Relaxed surfaces of K2NaGaAs2 (Ibam)

Miller indices refer to the conventional cell with roughly a = 6.6 Å, b = 14.5 Å, c = 6.5 Å. A slab's termination, or an adsorbate's site, needn't be the most stable one. Unless it was free, the lattice is the bulk crystal's, which may come from another functional.

A (100) slab (16 As, 8 Ga, 16 K and 8 Na atoms), relaxed in r2SCAN+rVV10:
48
Lattice="6.4248 0 0 0 14.4789 0 0 0 28.6088" pbc="T T F"
Na 1.606 0 7.564
Ga 4.819 7.239 8.306
K 2.931 4.534 8.74
K 0.282 9.945 8.74
As 6.207 5.569 8.884
As 3.43 8.91 8.884
K 6.216 2.341 9.19
K 3.422 12.138 9.19
As 3.173 1.308 9.498
As 0.04 13.171 9.498
Na 1.606 7.239 10.697
Ga 1.606 0 10.936
Ga 4.819 0 10.929
Na 4.819 7.239 11.1
As 6.406 1.397 12.31
As 3.231 13.081 12.31
K 3.196 2.547 12.569
K 6.4 4.735 12.587
K 3.237 9.744 12.587
K 0.017 11.932 12.569
As 3.161 5.863 12.914
As 0.051 8.616 12.914
Na 1.606 0 14.296
Na 4.819 0 14.313
Ga 1.606 7.239 14.304
Ga 4.819 7.239 14.304
As 6.374 5.863 15.695
As 3.264 8.616 15.695
K 6.408 2.547 16.04
K 3.188 4.735 16.022
K 0.025 9.744 16.022
K 3.229 11.932 16.04
As 3.194 1.397 16.299
As 0.019 13.081 16.299
Na 1.606 7.239 17.508
Ga 1.606 0 17.68
Ga 4.819 0 17.672
Na 4.819 7.239 17.912
As 6.385 1.308 19.111
As 3.252 13.171 19.111
K 3.003 2.341 19.418
K 0.209 12.138 19.418
As 2.994 5.569 19.725
As 0.218 8.91 19.725
K 6.143 4.534 19.868
K 3.494 9.945 19.868
Ga 1.606 7.239 20.303
Na 4.819 0 21.045

A (100) slab (16 As, 8 Ga, 16 K and 8 Na atoms), relaxed in r2SCAN+rVV10:
48
Lattice="6.4248 0 0 0 14.4789 0 0 0 28.8366" pbc="T T F"
K 0 5.331 7.12
K 3.212 9.148 7.12
As 3.212 5.948 7.91
As 0 8.53 7.91
Na 1.606 0 9.339
Na 4.819 0 9.339
Ga 1.606 7.239 9.304
Ga 4.819 7.239 9.304
As 0 5.773 10.678
As 3.212 8.706 10.678
K 3.212 4.631 10.807
K 0 9.847 10.807
K 0 2.584 11.148
K 3.212 11.895 11.148
As 3.212 1.302 11.314
As 0 13.177 11.314
Na 1.606 7.239 12.601
Na 4.819 7.239 12.601
Ga 1.606 0 12.771
Ga 4.819 0 12.771
As 0 1.366 14.158
As 3.212 13.112 14.158
K 0 4.754 14.368
K 3.212 9.725 14.368
K 3.212 2.485 14.468
K 0 11.994 14.468
As 3.212 5.873 14.679
As 0 8.606 14.679
Ga 1.606 7.239 16.066
Ga 4.819 7.239 16.066
Na 1.606 0 16.236
Na 4.819 0 16.236
As 0 5.938 17.523
As 3.212 8.541 17.523
K 3.212 4.655 17.688
K 0 9.824 17.688
K 0 2.608 18.03
K 3.212 11.871 18.03
As 3.212 1.466 18.159
As 0 13.013 18.159
Ga 1.606 0 19.532
Ga 4.819 0 19.532
Na 1.606 7.239 19.498
Na 4.819 7.239 19.498
As 0 1.291 20.926
As 3.212 13.188 20.926
K 3.212 1.909 21.717
K 0 12.57 21.717

A (100) slab (24 As, 12 Ga, 24 K and 12 Na atoms), relaxed in r2SCAN+rVV10 with the first 20 atoms held:
72
Lattice="6.4248 0 0 0 14.4789 0 0 0 35.1332" pbc="T T F"
As 0 5.822 15.638
As 3.212 8.657 15.638
K 0 2.514 15.822
K 3.212 11.964 15.822
K 3.212 4.725 16.049
K 0 9.754 16.049
As 3.212 1.417 16.233
As 0 13.062 16.233
Ga 1.606 0 17.567
Ga 4.819 0 17.567
Na 1.606 7.239 17.567
Na 4.819 7.239 17.567
As 0 1.417 18.9
As 3.212 13.062 18.9
K 0 4.725 19.084
K 3.212 9.754 19.084
K 3.212 2.514 19.312
K 0 11.964 19.312
As 3.212 5.822 19.495
As 0 8.657 19.495
Na 1.606 0 7.503
Ga 4.819 7.239 8.262
K 2.931 4.534 8.656
K 0.282 9.945 8.656
As 6.211 5.573 8.84
As 3.426 8.906 8.84
K 6.217 2.342 9.127
K 3.42 12.137 9.127
As 3.173 1.312 9.437
As 0.04 13.166 9.437
Na 1.606 7.239 10.661
Ga 1.606 0 10.873
Ga 4.819 0 10.866
Na 4.819 7.239 11.06
As 6.409 1.399 12.244
As 3.228 13.08 12.244
K 3.201 2.555 12.516
K 6.41 4.744 12.518
K 3.227 9.735 12.518
K 0.011 11.924 12.516
As 3.172 5.866 12.893
As 0.04 8.613 12.893
Na 1.606 0 14.231
Na 4.819 0 14.238
Ga 1.606 7.239 14.271
Ga 4.819 7.239 14.275
Na 1.606 0 20.895
Na 4.819 0 20.902
Ga 1.606 7.239 20.859
Ga 4.819 7.239 20.862
As 6.385 5.866 22.24
As 3.252 8.613 22.24
K 6.414 2.555 22.617
K 3.197 4.744 22.616
K 0.015 9.735 22.616
K 3.223 11.924 22.617
As 3.197 1.399 22.889
As 0.016 13.08 22.889
Na 1.606 7.239 24.074
Ga 1.606 0 24.267
Ga 4.819 0 24.261
Na 4.819 7.239 24.472
As 6.385 1.312 25.696
As 3.252 13.166 25.696
K 3.005 2.342 26.006
K 0.208 12.137 26.006
As 2.999 5.573 26.293
As 0.214 8.906 26.293
K 6.143 4.534 26.477
K 3.494 9.945 26.477
Ga 1.606 7.239 26.871
Na 4.819 0 27.63
